Relaxed surfaces of CaCu3Al2 (Pnma)

Miller indices refer to the conventional cell with roughly a = 12.2 Å, b = 5.2 Å, c = 6.3 Å. A slab's termination, or an adsorbate's site, needn't be the most stable one. Unless it was free, the lattice is the bulk crystal's, which may come from another functional.

A (101) slab with H added as an adsorbate (16 Al, 8 Ca, 24 Cu and 1 H atoms), relaxed in r2SCAN with the first 31 atoms held:
49
Lattice="5.1858 0 0 0 13.932 0 0 0 25.5495" pbc="T T F"
Ca 3.889 11.443 6.478
Cu 1.296 13.406 6.747
Cu 3.889 0.322 6.934
Al 2.601 5.474 7.013
Al 5.177 5.474 7.013
Cu 3.889 7.578 7.32
Ca 1.296 2.357 7.422
Cu 1.296 7.257 8.057
Cu 1.296 11.345 8.179
Cu 3.889 3.912 8.409
Al 2.594 9.28 8.569
Al 5.185 9.28 8.569
Al 2.594 13.37 8.887
Al 5.185 13.37 8.887
Cu 3.889 1.538 9.134
Cu 1.296 4.875 9.097
Cu 3.889 11.332 9.369
Ca 3.889 6.397 10.064
Cu 1.296 1.055 10.186
Al 2.594 3.255 10.457
Al 5.184 3.255 10.457
Cu 1.296 8.147 10.462
Cu 3.889 9.277 10.723
Ca 1.296 11.189 11.161
Ca 3.889 0.35 11.888
Cu 1.296 2.262 12.326
Cu 3.889 3.392 12.587
Al 0.002 8.284 12.592
Al 2.591 8.284 12.592
Cu 3.889 10.483 12.863
Ca 1.296 5.142 12.986
Cu 1.26 0.192 13.655
Cu 3.888 6.638 13.916
Cu 1.308 9.996 13.91
Al 2.591 12.131 14.074
Al 0.006 12.052 14.287
Al 2.591 2.214 14.475
Al 5.178 2.222 14.468
Cu 1.297 7.644 14.651
Cu 3.895 0.151 14.916
Cu 3.888 4.269 14.942
Ca 3.894 9.154 15.649
Cu 1.288 3.94 15.702
Al 2.587 6.047 16.008
Al 0.002 6.055 16.009
Cu 1.448 11.107 16.12
Cu 3.801 12.005 16.328
Ca 1.27 0.061 16.531
H 2.783 10.971 17.164

A (101) slab with H added as an adsorbate (16 Al, 8 Ca, 24 Cu and 1 H atoms), relaxed in r2SCAN with the first 31 atoms held:
49
Lattice="5.1858 0 0 0 13.932 0 0 0 25.5495" pbc="T T F"
Ca 3.889 11.443 6.478
Cu 1.296 13.406 6.747
Cu 3.889 0.322 6.934
Al 2.601 5.474 7.013
Al 5.177 5.474 7.013
Cu 3.889 7.578 7.32
Ca 1.296 2.357 7.422
Cu 1.296 7.257 8.057
Cu 1.296 11.345 8.179
Cu 3.889 3.912 8.409
Al 2.594 9.28 8.569
Al 5.185 9.28 8.569
Al 2.594 13.37 8.887
Al 5.185 13.37 8.887
Cu 3.889 1.538 9.134
Cu 1.296 4.875 9.097
Cu 3.889 11.332 9.369
Ca 3.889 6.397 10.064
Cu 1.296 1.055 10.186
Al 2.594 3.255 10.457
Al 5.184 3.255 10.457
Cu 1.296 8.147 10.462
Cu 3.889 9.277 10.723
Ca 1.296 11.189 11.161
Ca 3.889 0.35 11.888
Cu 1.296 2.262 12.326
Cu 3.889 3.392 12.587
Al 0.002 8.284 12.592
Al 2.591 8.284 12.592
Cu 3.889 10.483 12.863
Ca 1.296 5.142 12.986
Cu 1.296 0.198 13.699
Cu 3.889 6.636 13.92
Cu 1.296 10.003 13.987
Al 0.009 12.088 14.169
Al 2.584 12.088 14.169
Al 0 2.243 14.476
Al 2.593 2.243 14.476
Cu 1.296 7.631 14.646
Cu 3.889 0.183 14.877
Cu 3.889 4.279 14.956
Ca 3.889 9.151 15.581
Cu 1.296 3.951 15.717
Al 0.006 6.056 16.021
Al 2.587 6.056 16.021
Cu 1.296 11.263 16.188
Cu 3.889 12.065 16.276
Ca 1.296 0.1 16.592
H 1.296 11.915 17.614

A (101) slab with N added as an adsorbate (16 Al, 8 Ca, 24 Cu and 1 N atoms), relaxed in r2SCAN with the first 31 atoms held:
49
Lattice="5.1858 0 0 0 13.932 0 0 0 25.5495" pbc="T T F"
Ca 3.889 11.443 6.478
Cu 1.296 13.406 6.747
Cu 3.889 0.322 6.934
Al 2.601 5.474 7.013
Al 5.177 5.474 7.013
Cu 3.889 7.578 7.32
Ca 1.296 2.357 7.422
Cu 1.296 7.257 8.057
Cu 1.296 11.345 8.179
Cu 3.889 3.912 8.409
Al 2.594 9.28 8.569
Al 5.185 9.28 8.569
Al 2.594 13.37 8.887
Al 5.185 13.37 8.887
Cu 3.889 1.538 9.134
Cu 1.296 4.875 9.097
Cu 3.889 11.332 9.369
Ca 3.889 6.397 10.064
Cu 1.296 1.055 10.186
Al 2.594 3.255 10.457
Al 5.184 3.255 10.457
Cu 1.296 8.147 10.462
Cu 3.889 9.277 10.723
Ca 1.296 11.189 11.161
Ca 3.889 0.35 11.888
Cu 1.296 2.262 12.326
Cu 3.889 3.392 12.587
Al 0.002 8.284 12.592
Al 2.591 8.284 12.592
Cu 3.889 10.483 12.863
Ca 1.296 5.142 12.986
Cu 1.296 0.13 13.509
Cu 3.889 6.658 13.914
Cu 1.296 9.994 13.907
Al 0.007 12.073 14.153
Al 2.586 12.073 14.153
Al 2.6 2.178 14.514
Al 5.179 2.178 14.514
Cu 1.296 7.658 14.638
Cu 3.889 0.114 14.782
Cu 3.889 4.354 14.828
Ca 3.889 9.182 15.62
N 1.296 2.232 15.847
Al 0.002 6.129 16.035
Al 2.591 6.129 16.035
Cu 1.296 4.086 16.058
Cu 1.296 11.194 16.109
Cu 3.889 12.042 16.281
Ca 1.296 0.135 16.595

A (101) slab with N added as an adsorbate (16 Al, 8 Ca, 24 Cu and 1 N atoms), relaxed in r2SCAN with the first 31 atoms held:
49
Lattice="5.1858 0 0 0 13.932 0 0 0 25.5495" pbc="T T F"
Ca 3.889 11.443 6.478
Cu 1.296 13.406 6.747
Cu 3.889 0.322 6.934
Al 2.601 5.474 7.013
Al 5.177 5.474 7.013
Cu 3.889 7.578 7.32
Ca 1.296 2.357 7.422
Cu 1.296 7.257 8.057
Cu 1.296 11.345 8.179
Cu 3.889 3.912 8.409
Al 2.594 9.28 8.569
Al 5.185 9.28 8.569
Al 2.594 13.37 8.887
Al 5.185 13.37 8.887
Cu 3.889 1.538 9.134
Cu 1.296 4.875 9.097
Cu 3.889 11.332 9.369
Ca 3.889 6.397 10.064
Cu 1.296 1.055 10.186
Al 2.594 3.255 10.457
Al 5.184 3.255 10.457
Cu 1.296 8.147 10.462
Cu 3.889 9.277 10.723
Ca 1.296 11.189 11.161
Ca 3.889 0.35 11.888
Cu 1.296 2.262 12.326
Cu 3.889 3.392 12.587
Al 0.002 8.284 12.592
Al 2.591 8.284 12.592
Cu 3.889 10.483 12.863
Ca 1.296 5.142 12.986
Cu 1.296 0.224 13.711
Cu 3.889 6.597 13.872
Cu 1.296 9.995 13.926
Al 0 12.109 14.155
Al 2.593 12.109 14.154
Al 0.001 2.278 14.491
Al 2.592 2.278 14.491
Cu 1.297 7.598 14.553
Cu 3.889 0.214 14.891
Cu 3.89 4.334 14.903
Cu 1.297 4.021 15.735
Ca 3.89 9.106 15.869
Al 0.003 6.138 16.087
Al 2.592 6.138 16.089
Cu 1.298 11.254 16.111
Cu 3.888 12.083 16.293
Ca 1.296 0.113 16.591
N 3.89 7.104 16.878

A (101) slab (16 Al, 8 Ca and 24 Cu atoms), relaxed in r2SCAN with the first 31 atoms held:
48
Lattice="5.1858 0 0 0 13.932 0 0 0 25.5495" pbc="T T F"
Ca 3.889 11.443 6.478
Cu 1.296 13.406 6.747
Cu 3.889 0.322 6.934
Al 2.601 5.474 7.013
Al 5.177 5.474 7.013
Cu 3.889 7.578 7.32
Ca 1.296 2.357 7.422
Cu 1.296 7.257 8.057
Cu 1.296 11.345 8.179
Cu 3.889 3.912 8.409
Al 2.594 9.28 8.569
Al 5.185 9.28 8.569
Al 2.594 13.37 8.887
Al 5.185 13.37 8.887
Cu 3.889 1.538 9.134
Cu 1.296 4.875 9.097
Cu 3.889 11.332 9.369
Ca 3.889 6.397 10.064
Cu 1.296 1.055 10.186
Al 2.594 3.255 10.457
Al 5.184 3.255 10.457
Cu 1.296 8.147 10.462
Cu 3.889 9.277 10.723
Ca 1.296 11.189 11.161
Ca 3.889 0.35 11.888
Cu 1.296 2.262 12.326
Cu 3.889 3.392 12.587
Al 0.002 8.284 12.592
Al 2.591 8.284 12.592
Cu 3.889 10.483 12.863
Ca 1.296 5.142 12.986
Cu 1.296 0.204 13.676
Cu 3.889 6.649 13.933
Cu 1.296 9.999 13.917
Al 0 12.101 14.154
Al 2.592 12.101 14.154
Al 0.001 2.252 14.479
Al 2.592 2.252 14.479
Cu 1.296 7.63 14.638
Cu 3.889 0.19 14.866
Cu 3.889 4.287 14.962
Ca 3.889 9.173 15.624
Cu 1.296 3.959 15.721
Al 0.006 6.065 16.03
Al 2.587 6.065 16.03
Cu 1.296 11.206 16.111
Cu 3.889 12.051 16.295
Ca 1.296 0.088 16.558
